Relaxed structures from a DFT study of these cases:
- a 2-atom Pt cluster on Pt(111)
- a single Pt adatom on Pt(111)
- a 3-atom Pt cluster on Pt(111)
- a 4-atom Pt cluster on Pt(111)
- a 5-atom Pt cluster on Pt(111)
- a 6-atom Pt cluster on Pt(111)

They can include metastable forms and reference structures, such as a clean host or a free molecule. Learned potentials proposed many of the starting structures, and made any amorphous part.

A slab (Pt67), relaxed in RPBE with the first 32 atoms held:
67
Lattice="11.2939 0 0 5.6469 9.7808 0 0 0 25.7336" pbc="T T F"
Pt 1.412 0.815 2.034
Pt 4.235 0.815 2.034
Pt 7.059 0.815 2.034
Pt 9.883 0.815 2.034
Pt 2.824 3.26 2.034
Pt 5.647 3.26 2.034
Pt 8.471 3.26 2.034
Pt 11.294 3.26 2.034
Pt 4.235 5.705 2.034
Pt 7.059 5.705 2.034
Pt 9.883 5.705 2.034
Pt 12.706 5.705 2.034
Pt 5.647 8.15 2.034
Pt 8.471 8.15 2.034
Pt 11.294 8.15 2.034
Pt 14.117 8.15 2.034
Pt 2.824 1.631 4.339
Pt 5.647 1.631 4.339
Pt 8.471 1.631 4.339
Pt 11.294 1.631 4.339
Pt 4.235 4.076 4.339
Pt 7.059 4.076 4.339
Pt 9.883 4.076 4.339
Pt 12.706 4.076 4.339
Pt 5.647 6.521 4.339
Pt 8.471 6.521 4.339
Pt 11.294 6.521 4.339
Pt 14.117 6.521 4.339
Pt 7.059 8.966 4.339
Pt 9.883 8.966 4.339
Pt 12.706 8.966 4.339
Pt 15.529 8.966 4.339
Pt 2.833 0.021 6.624
Pt 5.634 0.004 6.643
Pt 8.458 0.008 6.613
Pt 11.289 0.019 6.595
Pt 1.423 2.455 6.595
Pt 7.05 2.455 6.642
Pt 9.857 2.462 6.639
Pt 2.821 4.877 6.595
Pt 5.635 4.873 6.624
Pt 8.458 4.898 6.632
Pt 11.279 4.9 6.626
Pt 7.05 7.341 6.64
Pt 9.87 7.344 6.633
Pt 15.511 7.332 6.595
Pt 12.68 7.35 6.638
Pt 4.26 2.433 6.673
Pt 7.056 0.817 8.944
Pt 9.878 0.801 8.948
Pt 1.377 0.868 8.932
Pt 11.354 3.226 8.937
Pt 10.01 5.633 8.913
Pt 4.174 5.711 8.932
Pt 12.768 5.672 8.937
Pt 6.914 5.777 8.877
Pt 5.542 8.214 8.918
Pt 8.334 8.242 8.876
Pt 14.129 8.163 8.948
Pt 4.232 0.868 9.042
Pt 5.602 3.239 9.043
Pt 8.574 3.203 8.955
Pt 2.817 3.266 8.971
Pt 11.397 8.09 8.955
Pt 8.565 6.468 10.917
Pt 7.284 4.217 10.96
Pt 9.871 8.698 10.958

A slab (Pt67), relaxed in PBEsol with the first 32 atoms held:
67
Lattice="11.0829 0 0 5.5415 9.5981 0 0 0 25.2529" pbc="T T F"
Pt 1.386 0.799 1.996
Pt 4.156 0.799 1.996
Pt 6.927 0.799 1.996
Pt 9.698 0.799 1.996
Pt 2.771 3.199 1.996
Pt 5.542 3.199 1.996
Pt 8.312 3.199 1.996
Pt 11.083 3.199 1.996
Pt 4.156 5.599 1.996
Pt 6.927 5.599 1.996
Pt 9.698 5.599 1.996
Pt 12.469 5.599 1.996
Pt 5.542 7.998 1.996
Pt 8.312 7.998 1.996
Pt 11.083 7.998 1.996
Pt 13.853 7.998 1.996
Pt 2.771 1.6 4.258
Pt 5.542 1.6 4.258
Pt 8.312 1.6 4.258
Pt 11.083 1.6 4.258
Pt 4.156 4 4.258
Pt 6.927 4 4.258
Pt 9.698 4 4.258
Pt 12.469 4 4.258
Pt 5.542 6.399 4.258
Pt 8.312 6.399 4.258
Pt 11.083 6.399 4.258
Pt 13.853 6.399 4.258
Pt 6.927 8.799 4.258
Pt 9.698 8.799 4.258
Pt 12.469 8.799 4.258
Pt 15.239 8.799 4.258
Pt 2.781 0.025 6.498
Pt 5.533 0.004 6.521
Pt 8.302 0.007 6.495
Pt 11.079 0.015 6.481
Pt 1.396 2.408 6.478
Pt 4.178 2.389 6.547
Pt 6.92 2.406 6.52
Pt 9.68 2.41 6.513
Pt 2.77 4.787 6.478
Pt 5.526 4.779 6.498
Pt 8.303 4.803 6.507
Pt 11.075 4.804 6.502
Pt 6.914 7.206 6.505
Pt 9.69 7.206 6.508
Pt 12.452 7.209 6.511
Pt 15.224 7.196 6.48
Pt 9.814 5.532 8.743
Pt 6.795 5.668 8.696
Pt 8.188 8.081 8.694
Pt 1.356 0.846 8.769
Pt 6.928 0.8 8.784
Pt 9.696 0.786 8.78
Pt 8.409 3.144 8.78
Pt 2.766 3.204 8.8
Pt 11.138 3.168 8.77
Pt 4.103 5.603 8.767
Pt 12.524 5.569 8.769
Pt 11.18 7.943 8.78
Pt 13.867 8.008 8.78
Pt 5.45 8.052 8.763
Pt 4.155 0.847 8.866
Pt 5.503 3.18 8.865
Pt 7.139 4.149 10.745
Pt 8.391 6.359 10.71
Pt 9.677 8.543 10.744

A slab (Pt67, net moment 0.2 μB), relaxed in RPBE with the first 32 atoms held:
67
Lattice="11.2939 0 0 5.6469 9.7808 0 0 0 25.7336" pbc="T T F"
Pt 1.412 0.815 2.034
Pt 4.235 0.815 2.034
Pt 7.059 0.815 2.034
Pt 9.883 0.815 2.034
Pt 2.824 3.26 2.034
Pt 5.647 3.26 2.034
Pt 8.471 3.26 2.034
Pt 11.294 3.26 2.034
Pt 4.235 5.705 2.034
Pt 7.059 5.705 2.034
Pt 9.883 5.705 2.034
Pt 12.706 5.705 2.034
Pt 5.647 8.15 2.034
Pt 8.471 8.15 2.034
Pt 11.294 8.15 2.034
Pt 14.117 8.15 2.034
Pt 2.824 1.631 4.339
Pt 5.647 1.631 4.339
Pt 8.471 1.631 4.339
Pt 11.294 1.631 4.339
Pt 4.235 4.076 4.339
Pt 7.059 4.076 4.339
Pt 9.883 4.076 4.339
Pt 12.706 4.076 4.339
Pt 5.647 6.521 4.339
Pt 8.471 6.521 4.339
Pt 11.294 6.521 4.339
Pt 14.117 6.521 4.339
Pt 7.059 8.966 4.339
Pt 9.883 8.966 4.339
Pt 12.706 8.966 4.339
Pt 15.529 8.966 4.339
Pt 2.842 0.003 6.636
Pt 5.637 0.007 6.636
Pt 8.453 0.01 6.633
Pt 1.405 2.433 6.6
Pt 4.237 2.439 6.635
Pt 7.064 2.444 6.633
Pt 9.866 2.458 6.633
Pt 5.654 4.893 6.634
Pt 8.461 4.898 6.636
Pt 11.289 4.893 6.614
Pt 14.115 4.893 6.609
Pt 4.243 7.35 6.6
Pt 7.066 7.319 6.637
Pt 9.88 7.338 6.623
Pt 12.702 7.341 6.614
Pt 5.658 9.776 6.6
Pt 1.407 0.806 8.946
Pt 9.933 0.788 8.927
Pt 2.759 3.27 8.92
Pt 5.529 3.33 8.854
Pt 11.33 3.261 8.937
Pt 9.902 5.714 8.948
Pt 12.693 5.715 8.943
Pt 4.197 5.76 8.92
Pt 11.298 8.132 8.948
Pt 14.136 8.122 8.936
Pt 5.654 8.162 8.946
Pt 7.137 0.737 8.95
Pt 4.186 0.765 9.042
Pt 8.579 3.235 8.95
Pt 7.079 5.777 9.042
Pt 8.472 8.152 8.955
Pt 5.754 1.67 10.944
Pt 7.078 3.965 10.944
Pt 6.486 2.778 13.064

A slab (Pt67), relaxed in PBEsol with the first 32 atoms held:
67
Lattice="11.0829 0 0 5.5415 9.5981 0 0 0 25.2529" pbc="T T F"
Pt 1.386 0.799 1.996
Pt 4.156 0.799 1.996
Pt 6.927 0.799 1.996
Pt 9.698 0.799 1.996
Pt 2.771 3.199 1.996
Pt 5.542 3.199 1.996
Pt 8.312 3.199 1.996
Pt 11.083 3.199 1.996
Pt 4.156 5.599 1.996
Pt 6.927 5.599 1.996
Pt 9.698 5.599 1.996
Pt 12.469 5.599 1.996
Pt 5.542 7.998 1.996
Pt 8.312 7.998 1.996
Pt 11.083 7.998 1.996
Pt 13.853 7.998 1.996
Pt 2.771 1.6 4.258
Pt 5.542 1.6 4.258
Pt 8.312 1.6 4.258
Pt 11.083 1.6 4.258
Pt 4.156 4 4.258
Pt 6.927 4 4.258
Pt 9.698 4 4.258
Pt 12.469 4 4.258
Pt 5.542 6.399 4.258
Pt 8.312 6.399 4.258
Pt 11.083 6.399 4.258
Pt 13.853 6.399 4.258
Pt 6.927 8.799 4.258
Pt 9.698 8.799 4.258
Pt 12.469 8.799 4.258
Pt 15.239 8.799 4.258
Pt 2.785 0.001 6.512
Pt 5.532 0.005 6.515
Pt 8.299 0.006 6.506
Pt 4.151 2.391 6.507
Pt 6.932 2.398 6.51
Pt 9.687 2.409 6.505
Pt 12.462 2.391 6.483
Pt 5.547 4.809 6.507
Pt 8.304 4.807 6.515
Pt 11.078 4.802 6.495
Pt 13.85 4.802 6.492
Pt 6.934 7.186 6.512
Pt 9.698 7.199 6.504
Pt 12.464 7.203 6.495
Pt 15.244 7.21 6.482
Pt 5.551 9.593 6.481
Pt 5.431 3.264 8.678
Pt 6.999 0.731 8.777
Pt 1.377 0.794 8.775
Pt 9.739 0.777 8.759
Pt 2.714 3.208 8.759
Pt 8.409 3.174 8.778
Pt 11.112 3.201 8.768
Pt 4.122 5.646 8.759
Pt 9.712 5.605 8.783
Pt 12.456 5.607 8.774
Pt 5.544 8.01 8.775
Pt 8.312 7.999 8.782
Pt 11.086 7.985 8.783
Pt 13.868 7.974 8.768
Pt 4.104 0.754 8.866
Pt 6.941 5.669 8.866
Pt 5.636 1.646 10.734
Pt 6.934 3.895 10.733
Pt 6.335 2.742 12.813

A slab (Pt68), relaxed in r2SCAN+rVV10 with the first 32 atoms held:
68
Lattice="11.1036 0 0 5.5518 9.616 0 0 0 25.3" pbc="T T F"
Pt 1.388 0.801 2
Pt 4.164 0.801 2
Pt 6.94 0.801 2
Pt 9.716 0.801 2
Pt 2.776 3.205 2
Pt 5.552 3.205 2
Pt 8.328 3.205 2
Pt 11.104 3.205 2
Pt 4.164 5.609 2
Pt 6.94 5.609 2
Pt 9.716 5.609 2
Pt 12.492 5.609 2
Pt 5.552 8.013 2
Pt 8.328 8.013 2
Pt 11.104 8.013 2
Pt 13.879 8.013 2
Pt 2.776 1.603 4.266
Pt 5.552 1.603 4.266
Pt 8.328 1.603 4.266
Pt 11.104 1.603 4.266
Pt 4.164 4.007 4.266
Pt 6.94 4.007 4.266
Pt 9.716 4.007 4.266
Pt 12.492 4.007 4.266
Pt 5.552 6.411 4.266
Pt 8.328 6.411 4.266
Pt 11.104 6.411 4.266
Pt 13.879 6.411 4.266
Pt 6.94 8.815 4.266
Pt 9.716 8.815 4.266
Pt 12.492 8.815 4.266
Pt 15.267 8.815 4.266
Pt 5.566 0.005 6.536
Pt 8.333 0.008 6.533
Pt 1.398 2.389 6.492
Pt 4.167 2.401 6.518
Pt 6.936 2.407 6.519
Pt 9.736 2.38 6.506
Pt 2.777 4.809 6.512
Pt 5.541 4.81 6.508
Pt 8.353 4.81 6.521
Pt 11.108 4.815 6.513
Pt 4.164 7.213 6.536
Pt 9.712 7.22 6.523
Pt 12.497 7.222 6.514
Pt 6.934 7.259 6.503
Pt 8.327 9.606 6.52
Pt 16.638 9.61 6.561
Pt 6.922 5.617 8.605
Pt 8.454 3.248 8.692
Pt 6.831 0.744 8.804
Pt 1.398 0.822 8.835
Pt 4.114 0.802 8.816
Pt 5.445 3.14 8.813
Pt 2.735 3.192 8.816
Pt 11.172 3.188 8.794
Pt 4.034 5.575 8.833
Pt 9.877 5.608 8.847
Pt 12.508 5.617 8.815
Pt 11.097 7.989 8.825
Pt 13.865 8.034 8.821
Pt 9.771 0.769 8.886
Pt 5.532 8.054 8.878
Pt 8.353 8.117 8.851
Pt 8.243 6.326 10.732
Pt 8.141 1.712 10.761
Pt 7 3.973 10.797
Pt 5.605 6.169 10.8

A slab (Pt68, net moment 8.8 μB), relaxed in r2SCAN+rVV10 with the first 32 atoms held:
68
Lattice="11.1036 0 0 5.5518 9.616 0 0 0 25.3" pbc="T T F"
Pt 1.388 0.801 2
Pt 4.164 0.801 2
Pt 6.94 0.801 2
Pt 9.716 0.801 2
Pt 2.776 3.205 2
Pt 5.552 3.205 2
Pt 8.328 3.205 2
Pt 11.104 3.205 2
Pt 4.164 5.609 2
Pt 6.94 5.609 2
Pt 9.716 5.609 2
Pt 12.492 5.609 2
Pt 5.552 8.013 2
Pt 8.328 8.013 2
Pt 11.104 8.013 2
Pt 13.879 8.013 2
Pt 2.776 1.603 4.266
Pt 5.552 1.603 4.266
Pt 8.328 1.603 4.266
Pt 11.104 1.603 4.266
Pt 4.164 4.007 4.266
Pt 6.94 4.007 4.266
Pt 9.716 4.007 4.266
Pt 12.492 4.007 4.266
Pt 5.552 6.411 4.266
Pt 8.328 6.411 4.266
Pt 11.104 6.411 4.266
Pt 13.879 6.411 4.266
Pt 6.94 8.815 4.266
Pt 9.716 8.815 4.266
Pt 12.492 8.815 4.266
Pt 15.267 8.815 4.266
Pt 4.151 2.42 6.524
Pt 6.926 2.397 6.53
Pt 9.704 2.402 6.512
Pt 12.48 2.4 6.528
Pt 5.541 4.799 6.522
Pt 8.32 4.8 6.512
Pt 11.105 4.809 6.499
Pt 13.874 4.809 6.516
Pt 4.172 7.218 6.522
Pt 6.919 7.208 6.524
Pt 9.706 7.205 6.528
Pt 12.489 7.208 6.517
Pt 8.308 9.605 6.52
Pt 11.111 9.598 6.524
Pt 13.865 9.612 6.523
Pt 16.641 9.601 6.524
Pt 4.156 0.798 8.621
Pt 7.036 0.763 8.849
Pt 9.69 0.8 8.807
Pt 1.255 0.919 8.752
Pt 8.307 3.195 8.822
Pt 5.565 3.309 8.849
Pt 11.048 3.253 8.815
Pt 9.729 5.539 8.815
Pt 4.132 5.625 8.826
Pt 6.925 5.589 8.808
Pt 12.478 5.602 8.829
Pt 8.363 7.841 8.752
Pt 13.876 7.98 8.826
Pt 2.746 3.333 8.86
Pt 11.198 7.925 8.86
Pt 5.446 7.954 8.889
Pt 7.047 8.877 10.71
Pt 2.85 1.573 10.808
Pt 5.479 1.563 10.772
Pt 9.727 8.896 10.808

A slab (Pt68), relaxed in r2SCAN+rVV10 with the first 32 atoms held:
68
Lattice="11.1036 0 0 5.5518 9.616 0 0 0 25.3" pbc="T T F"
Pt 1.388 0.801 2
Pt 4.164 0.801 2
Pt 6.94 0.801 2
Pt 9.716 0.801 2
Pt 2.776 3.205 2
Pt 5.552 3.205 2
Pt 8.328 3.205 2
Pt 11.104 3.205 2
Pt 4.164 5.609 2
Pt 6.94 5.609 2
Pt 9.716 5.609 2
Pt 12.492 5.609 2
Pt 5.552 8.013 2
Pt 8.328 8.013 2
Pt 11.104 8.013 2
Pt 13.879 8.013 2
Pt 2.776 1.603 4.266
Pt 5.552 1.603 4.266
Pt 8.328 1.603 4.266
Pt 11.104 1.603 4.266
Pt 4.164 4.007 4.266
Pt 6.94 4.007 4.266
Pt 9.716 4.007 4.266
Pt 12.492 4.007 4.266
Pt 5.552 6.411 4.266
Pt 8.328 6.411 4.266
Pt 11.104 6.411 4.266
Pt 13.879 6.411 4.266
Pt 6.94 8.815 4.266
Pt 9.716 8.815 4.266
Pt 12.492 8.815 4.266
Pt 15.267 8.815 4.266
Pt 2.795 0.012 6.525
Pt 5.553 0.017 6.539
Pt 8.331 0.006 6.532
Pt 11.102 0.011 6.519
Pt 4.178 2.398 6.539
Pt 6.947 2.409 6.518
Pt 9.723 2.409 6.509
Pt 12.497 2.418 6.506
Pt 2.808 4.819 6.528
Pt 5.558 4.808 6.532
Pt 8.335 4.813 6.509
Pt 11.134 4.826 6.486
Pt 6.948 7.206 6.519
Pt 9.73 7.211 6.506
Pt 12.516 7.236 6.528
Pt 15.254 7.205 6.519
Pt 5.664 8.079 8.654
Pt 6.946 0.827 8.834
Pt 1.389 0.946 8.762
Pt 9.689 0.949 8.837
Pt 2.811 3.237 8.814
Pt 5.576 3.2 8.834
Pt 8.35 3.219 8.808
Pt 11.128 3.282 8.798
Pt 7.053 5.514 8.837
Pt 9.793 5.594 8.798
Pt 12.521 5.627 8.803
Pt 8.453 7.943 8.762
Pt 11.148 8.029 8.814
Pt 4.203 0.825 8.915
Pt 4.166 5.57 8.854
Pt 13.846 8.037 8.853
Pt 5.659 6.558 10.739
Pt 15.447 8.835 10.738
Pt 8.084 9.476 10.754
Pt 6.357 8.48 12.228

A slab (Pt68, net moment 4.8 μB), relaxed in r2SCAN+rVV10 with the first 32 atoms held:
68
Lattice="11.1036 0 0 5.5518 9.616 0 0 0 25.3" pbc="T T F"
Pt 1.388 0.801 2
Pt 4.164 0.801 2
Pt 6.94 0.801 2
Pt 9.716 0.801 2
Pt 2.776 3.205 2
Pt 5.552 3.205 2
Pt 8.328 3.205 2
Pt 11.104 3.205 2
Pt 4.164 5.609 2
Pt 6.94 5.609 2
Pt 9.716 5.609 2
Pt 12.492 5.609 2
Pt 5.552 8.013 2
Pt 8.328 8.013 2
Pt 11.104 8.013 2
Pt 13.879 8.013 2
Pt 2.776 1.603 4.266
Pt 5.552 1.603 4.266
Pt 8.328 1.603 4.266
Pt 11.104 1.603 4.266
Pt 4.164 4.007 4.266
Pt 6.94 4.007 4.266
Pt 9.716 4.007 4.266
Pt 12.492 4.007 4.266
Pt 5.552 6.411 4.266
Pt 8.328 6.411 4.266
Pt 11.104 6.411 4.266
Pt 13.879 6.411 4.266
Pt 6.94 8.815 4.266
Pt 9.716 8.815 4.266
Pt 12.492 8.815 4.266
Pt 15.267 8.815 4.266
Pt -0.001 0 6.531
Pt 2.775 0.003 6.516
Pt 5.552 0.001 6.531
Pt 8.327 0.022 6.512
Pt 1.389 2.403 6.516
Pt 4.162 2.404 6.516
Pt 6.937 2.397 6.523
Pt 9.719 2.397 6.522
Pt 2.776 4.809 6.531
Pt 5.544 4.81 6.523
Pt 8.328 4.809 6.49
Pt 11.111 4.809 6.522
Pt 4.182 7.202 6.512
Pt 6.935 7.219 6.522
Pt 9.72 7.219 6.522
Pt 12.472 7.202 6.511
Pt 13.878 8.013 8.596
Pt 1.406 0.813 8.823
Pt 4.145 0.813 8.822
Pt 6.899 0.903 8.847
Pt 9.755 0.903 8.846
Pt 2.775 3.185 8.822
Pt 5.55 3.205 8.814
Pt 8.327 3.237 8.802
Pt 11.104 3.205 8.814
Pt 4.231 5.525 8.846
Pt 12.423 5.524 8.845
Pt 6.966 5.595 8.802
Pt 9.687 5.594 8.802
Pt 5.658 7.999 8.846
Pt 8.327 8.016 8.814
Pt 10.995 7.998 8.845
Pt 13.876 6.459 10.772
Pt 12.531 8.789 10.773
Pt 15.222 8.79 10.772
Pt 13.879 8.014 12.789

A slab (Pt68), relaxed in RPBE with the first 32 atoms held:
68
Lattice="11.2939 0 0 5.6469 9.7808 0 0 0 25.7336" pbc="T T F"
Pt 1.412 0.815 2.034
Pt 4.235 0.815 2.034
Pt 7.059 0.815 2.034
Pt 9.883 0.815 2.034
Pt 2.824 3.26 2.034
Pt 5.647 3.26 2.034
Pt 8.471 3.26 2.034
Pt 11.294 3.26 2.034
Pt 4.235 5.705 2.034
Pt 7.059 5.705 2.034
Pt 9.883 5.705 2.034
Pt 12.706 5.705 2.034
Pt 5.647 8.15 2.034
Pt 8.471 8.15 2.034
Pt 11.294 8.15 2.034
Pt 14.117 8.15 2.034
Pt 2.824 1.631 4.339
Pt 5.647 1.631 4.339
Pt 8.471 1.631 4.339
Pt 11.294 1.631 4.339
Pt 4.235 4.076 4.339
Pt 7.059 4.076 4.339
Pt 9.883 4.076 4.339
Pt 12.706 4.076 4.339
Pt 5.647 6.521 4.339
Pt 8.471 6.521 4.339
Pt 11.294 6.521 4.339
Pt 14.117 6.521 4.339
Pt 7.059 8.966 4.339
Pt 9.883 8.966 4.339
Pt 12.706 8.966 4.339
Pt 15.529 8.966 4.339
Pt 5.669 0.01 6.643
Pt 8.477 0.008 6.639
Pt 1.424 2.432 6.591
Pt 4.249 2.449 6.625
Pt 7.062 2.449 6.628
Pt 9.899 2.421 6.617
Pt 2.834 4.898 6.62
Pt 5.643 4.897 6.621
Pt 8.495 4.889 6.633
Pt 11.297 4.9 6.616
Pt 4.238 7.338 6.644
Pt 9.876 7.344 6.627
Pt 12.711 7.346 6.616
Pt 7.053 7.378 6.615
Pt 8.469 9.769 6.624
Pt 16.918 9.772 6.673
Pt 7.048 5.715 8.76
Pt 4.191 0.82 8.944
Pt 2.793 3.25 8.945
Pt 8.607 3.302 8.854
Pt 11.372 3.25 8.92
Pt 12.73 5.715 8.943
Pt 1.42 0.839 8.963
Pt 6.96 0.758 8.96
Pt 9.928 0.788 9.046
Pt 5.551 3.201 8.964
Pt 4.119 5.681 8.993
Pt 10.046 5.713 8.994
Pt 11.292 8.132 8.954
Pt 5.625 8.198 9.031
Pt 14.107 8.169 8.955
Pt 8.498 8.257 9.001
Pt 8.398 6.447 10.927
Pt 8.267 1.751 10.966
Pt 7.133 4.055 10.993
Pt 5.718 6.289 11

A slab (Pt68), relaxed in PBEsol with the first 32 atoms held:
68
Lattice="11.0829 0 0 5.5415 9.5981 0 0 0 25.2529" pbc="T T F"
Pt 1.386 0.799 1.996
Pt 4.156 0.799 1.996
Pt 6.927 0.799 1.996
Pt 9.698 0.799 1.996
Pt 2.771 3.199 1.996
Pt 5.542 3.199 1.996
Pt 8.312 3.199 1.996
Pt 11.083 3.199 1.996
Pt 4.156 5.599 1.996
Pt 6.927 5.599 1.996
Pt 9.698 5.599 1.996
Pt 12.469 5.599 1.996
Pt 5.542 7.998 1.996
Pt 8.312 7.998 1.996
Pt 11.083 7.998 1.996
Pt 13.853 7.998 1.996
Pt 2.771 1.6 4.258
Pt 5.542 1.6 4.258
Pt 8.312 1.6 4.258
Pt 11.083 1.6 4.258
Pt 4.156 4 4.258
Pt 6.927 4 4.258
Pt 9.698 4 4.258
Pt 12.469 4 4.258
Pt 5.542 6.399 4.258
Pt 8.312 6.399 4.258
Pt 11.083 6.399 4.258
Pt 13.853 6.399 4.258
Pt 6.927 8.799 4.258
Pt 9.698 8.799 4.258
Pt 12.469 8.799 4.258
Pt 15.239 8.799 4.258
Pt 5.557 0.006 6.516
Pt 8.319 0.006 6.518
Pt 1.396 2.388 6.475
Pt 4.165 2.401 6.502
Pt 6.928 2.401 6.506
Pt 9.717 2.375 6.493
Pt 2.776 4.803 6.497
Pt 5.532 4.802 6.496
Pt 8.338 4.801 6.499
Pt 11.089 4.806 6.496
Pt 4.157 7.201 6.523
Pt 6.921 7.244 6.491
Pt 9.694 7.207 6.506
Pt 12.474 7.209 6.499
Pt 8.311 9.592 6.501
Pt 16.605 9.591 6.546
Pt 6.921 5.606 8.592
Pt 8.436 3.243 8.678
Pt 6.838 0.748 8.783
Pt 1.394 0.821 8.791
Pt 4.121 0.803 8.775
Pt 5.458 3.149 8.796
Pt 2.745 3.189 8.775
Pt 11.151 3.191 8.758
Pt 4.047 5.576 8.814
Pt 9.847 5.607 8.819
Pt 12.489 5.608 8.776
Pt 11.083 7.983 8.788
Pt 13.846 8.015 8.794
Pt 8.338 8.093 8.822
Pt 9.741 0.777 8.87
Pt 5.524 8.04 8.857
Pt 8.239 6.327 10.726
Pt 8.124 1.725 10.752
Pt 7.015 3.986 10.789
Pt 5.614 6.17 10.783

A slab (Pt68), relaxed in RPBE with the first 32 atoms held:
68
Lattice="11.2939 0 0 5.6469 9.7808 0 0 0 25.7336" pbc="T T F"
Pt 1.412 0.815 2.034
Pt 4.235 0.815 2.034
Pt 7.059 0.815 2.034
Pt 9.883 0.815 2.034
Pt 2.824 3.26 2.034
Pt 5.647 3.26 2.034
Pt 8.471 3.26 2.034
Pt 11.294 3.26 2.034
Pt 4.235 5.705 2.034
Pt 7.059 5.705 2.034
Pt 9.883 5.705 2.034
Pt 12.706 5.705 2.034
Pt 5.647 8.15 2.034
Pt 8.471 8.15 2.034
Pt 11.294 8.15 2.034
Pt 14.117 8.15 2.034
Pt 2.824 1.631 4.339
Pt 5.647 1.631 4.339
Pt 8.471 1.631 4.339
Pt 11.294 1.631 4.339
Pt 4.235 4.076 4.339
Pt 7.059 4.076 4.339
Pt 9.883 4.076 4.339
Pt 12.706 4.076 4.339
Pt 5.647 6.521 4.339
Pt 8.471 6.521 4.339
Pt 11.294 6.521 4.339
Pt 14.117 6.521 4.339
Pt 7.059 8.966 4.339
Pt 9.883 8.966 4.339
Pt 12.706 8.966 4.339
Pt 15.529 8.966 4.339
Pt 2.824 0.003 6.62
Pt 5.648 0 6.639
Pt 8.471 0.018 6.628
Pt 11.293 0 6.639
Pt 1.414 2.445 6.62
Pt 4.234 2.445 6.62
Pt 7.056 2.434 6.63
Pt 9.885 2.434 6.63
Pt 5.636 4.894 6.63
Pt 8.471 4.891 6.593
Pt 11.305 4.895 6.63
Pt 14.117 4.893 6.639
Pt 4.25 7.328 6.628
Pt 7.05 7.344 6.63
Pt 9.891 7.345 6.63
Pt 12.691 7.328 6.628
Pt 14.118 8.152 8.755
Pt 5.647 3.261 8.95
Pt 8.47 3.293 8.937
Pt 7.086 5.69 8.937
Pt 9.855 5.691 8.937
Pt 8.471 8.152 8.95
Pt 1.434 0.829 8.961
Pt 4.212 0.829 8.961
Pt 7.011 0.919 9.004
Pt 9.929 0.919 9.005
Pt 2.823 3.235 8.961
Pt 11.294 3.261 8.95
Pt 4.301 5.614 9.004
Pt 12.641 5.615 9.005
Pt 5.76 8.141 9.004
Pt 11.182 8.141 9.005
Pt 14.119 6.565 10.956
Pt 12.745 8.945 10.956
Pt 15.493 8.945 10.956
Pt 14.118 8.152 13.003

A slab (Pt68), relaxed in PBEsol with the first 32 atoms held:
68
Lattice="11.0829 0 0 5.5415 9.5981 0 0 0 25.2529" pbc="T T F"
Pt 1.386 0.799 1.996
Pt 4.156 0.799 1.996
Pt 6.927 0.799 1.996
Pt 9.698 0.799 1.996
Pt 2.771 3.199 1.996
Pt 5.542 3.199 1.996
Pt 8.312 3.199 1.996
Pt 11.083 3.199 1.996
Pt 4.156 5.599 1.996
Pt 6.927 5.599 1.996
Pt 9.698 5.599 1.996
Pt 12.469 5.599 1.996
Pt 5.542 7.998 1.996
Pt 8.312 7.998 1.996
Pt 11.083 7.998 1.996
Pt 13.853 7.998 1.996
Pt 2.771 1.6 4.258
Pt 5.542 1.6 4.258
Pt 8.312 1.6 4.258
Pt 11.083 1.6 4.258
Pt 4.156 4 4.258
Pt 6.927 4 4.258
Pt 9.698 4 4.258
Pt 12.469 4 4.258
Pt 5.542 6.399 4.258
Pt 8.312 6.399 4.258
Pt 11.083 6.399 4.258
Pt 13.853 6.399 4.258
Pt 6.927 8.799 4.258
Pt 9.698 8.799 4.258
Pt 12.469 8.799 4.258
Pt 15.239 8.799 4.258
Pt 0 0.001 6.517
Pt 2.771 0.003 6.501
Pt 5.542 0.001 6.517
Pt 8.312 0.022 6.502
Pt 1.388 2.399 6.501
Pt 4.154 2.399 6.501
Pt 6.924 2.392 6.506
Pt 9.701 2.392 6.506
Pt 2.771 4.8 6.518
Pt 5.533 4.801 6.506
Pt 8.312 4.8 6.475
Pt 11.092 4.801 6.506
Pt 4.175 7.189 6.502
Pt 6.922 7.206 6.506
Pt 9.703 7.206 6.506
Pt 12.45 7.189 6.502
Pt 13.854 7.999 8.588
Pt 1.404 0.811 8.795
Pt 4.138 0.811 8.795
Pt 6.887 0.896 8.828
Pt 9.737 0.896 8.828
Pt 2.771 3.179 8.795
Pt 5.541 3.2 8.78
Pt 8.312 3.229 8.769
Pt 11.084 3.2 8.78
Pt 4.219 5.518 8.828
Pt 12.405 5.518 8.829
Pt 6.952 5.585 8.769
Pt 9.672 5.585 8.768
Pt 5.644 7.986 8.828
Pt 8.312 8 8.78
Pt 10.981 7.986 8.829
Pt 13.855 6.446 10.75
Pt 12.509 8.776 10.75
Pt 15.199 8.776 10.75
Pt 13.854 7.999 12.759
